Relaxed structures: Pm-3m AuZn(111) on Fd-3m LiZn(111)

1 cell of AuZn(111) on 1 of LiZn(111), with [1-10] along [10-1]; the film is strained by −3.2% and −3.2% in the plane and +4.0% along its normal. The learned potential PET-MAD placed the film on the substrate, for up to three pairs of terminations. DFT then relaxed up to 6 Å on each side of the interface, with the rest of the substrate held and the rest of the film rigid, and the same atoms of each slab alone.

The interface (7 Au, 8 Li and 15 Zn atoms), relaxed in r2SCAN+rVV10:
30
Lattice="4.2967 0 0 -2.1483 3.721 0 0 0 40.32" pbc="T T F"
Li 0 0.005 7.172
Zn 2.147 1.242 8.367
Zn -0.001 2.482 8.837
Li 0.002 0.002 9.842
Li 2.15 1.242 10.852
Zn 0 2.482 11.56
Zn 0 0 12.464
Li 2.148 1.24 13.342
Li 0 2.481 14.219
Zn 0 0 15.096
Zn 2.098 1.27 15.972
Li -0.032 2.5 16.878
Li 4.285 0.008 17.7
Zn 2.149 1.241 18.559
Zn -0.032 2.501 19.467
Li 4.28 0.013 20.41
Au 2.141 1.248 21.16
Zn -0.015 2.494 22.113
Au 4.275 0.017 23.095
Zn 2.137 1.252 23.989
Au 0.004 2.484 24.962
Zn 0.007 0.002 25.896
Au 2.154 1.243 26.822
Zn 0.006 2.483 27.765
Au 0.005 0.001 28.704
Zn 2.154 1.241 29.656
Au 0.005 2.48 30.484
Zn 0.004 0.001 31.644
Au 2.153 1.242 32.565
Zn 0.004 2.482 33.224

The slab of Fd-3m LiZn(111) alone (8 Li and 8 Zn atoms), relaxed in r2SCAN+rVV10:
16
Lattice="4.2967 0 0 -2.1483 3.721 0 0 0 26.88" pbc="T T F"
Li 0 0.005 6.827
Zn 2.147 1.242 8.022
Zn -0.001 2.482 8.491
Li 0.002 0.002 9.497
Li 2.15 1.242 10.506
Zn 0 2.482 11.215
Zn 0 0 12.119
Li 2.148 1.24 12.996
Li 0 2.481 13.873
Zn 0 0 14.75
Zn 2.098 1.269 15.709
Li -0.041 2.504 16.43
Li 4.287 0.004 17.403
Zn 2.17 1.225 18.394
Zn -0.023 2.491 18.915
Li 4.279 0.007 20.091

The strained slab of Pm-3m AuZn(111) alone (7 Au and 7 Zn atoms), relaxed in r2SCAN+rVV10:
14
Lattice="4.2967 0 0 -2.1483 3.721 0 0 0 25.6" pbc="T T F"
Au 2.144 1.252 6.932
Zn -0.009 2.494 7.327
Au 4.274 0.022 8.425
Zn 2.145 1.251 9.576
Au 0.008 2.485 10.35
Zn -2.13 3.719 11.296
Au 2.156 1.244 12.278
Zn 0.008 2.484 13.221
Au 0.006 0.002 14.16
Zn 2.156 1.242 15.112
Au 0.007 2.481 15.94
Zn 0.006 0.001 17.1
Au 2.155 1.243 18.021
Zn 0.005 2.483 18.68

The interface (7 Au, 8 Li and 15 Zn atoms), relaxed in r2SCAN+rVV10:
30
Lattice="4.2967 0 0 -2.1483 3.721 0 0 0 40.32" pbc="T T F"
Li 0 0.005 7.255
Zn 2.147 1.242 8.451
Zn -0.001 2.482 8.92
Li 0.002 0.002 9.925
Li 2.15 1.242 10.935
Zn 0 2.482 11.644
Zn 0 0 12.548
Li 2.148 1.24 13.425
Li 0 2.481 14.302
Zn 0 0 15.179
Zn 2.101 1.268 16.057
Li -0.034 2.501 16.945
Li 4.277 0.012 17.806
Zn 2.13 1.252 18.68
Zn -0.043 2.506 19.481
Li 4.269 0.017 20.469
Zn 2.136 1.249 21.26
Au -0.01 2.488 22.107
Zn 4.291 0.005 23.189
Au 2.15 1.241 24.084
Zn 0.005 2.48 24.993
Au -0.001 0.004 25.979
Zn 2.162 1.236 26.885
Au 0.014 2.476 27.828
Zn -2.135 3.717 28.785
Au 2.161 1.234 29.74
Zn 0.012 2.474 30.542
Au -2.137 3.711 31.662
Zn 2.159 1.231 32.738
Au 0.011 2.47 33.183

The strained slab of Pm-3m AuZn(111) alone (7 Au and 7 Zn atoms), relaxed in r2SCAN+rVV10:
14
Lattice="4.2967 0 0 -2.1483 3.721 0 0 0 25.6" pbc="T T F"
Zn 2.132 1.265 6.901
Au -0.008 2.499 7.544
Zn -0.004 0.014 8.512
Au 2.162 1.239 9.665
Zn 0.01 2.481 10.464
Au 4.28 0.015 11.433
Zn 2.143 1.249 12.383
Au -0.005 2.489 13.326
Zn 4.291 0.009 14.282
Au 2.142 1.248 15.237
Zn -0.007 2.487 16.039
Au 4.288 0.003 17.159
Zn 2.14 1.244 18.235
Au -0.008 2.484 18.68
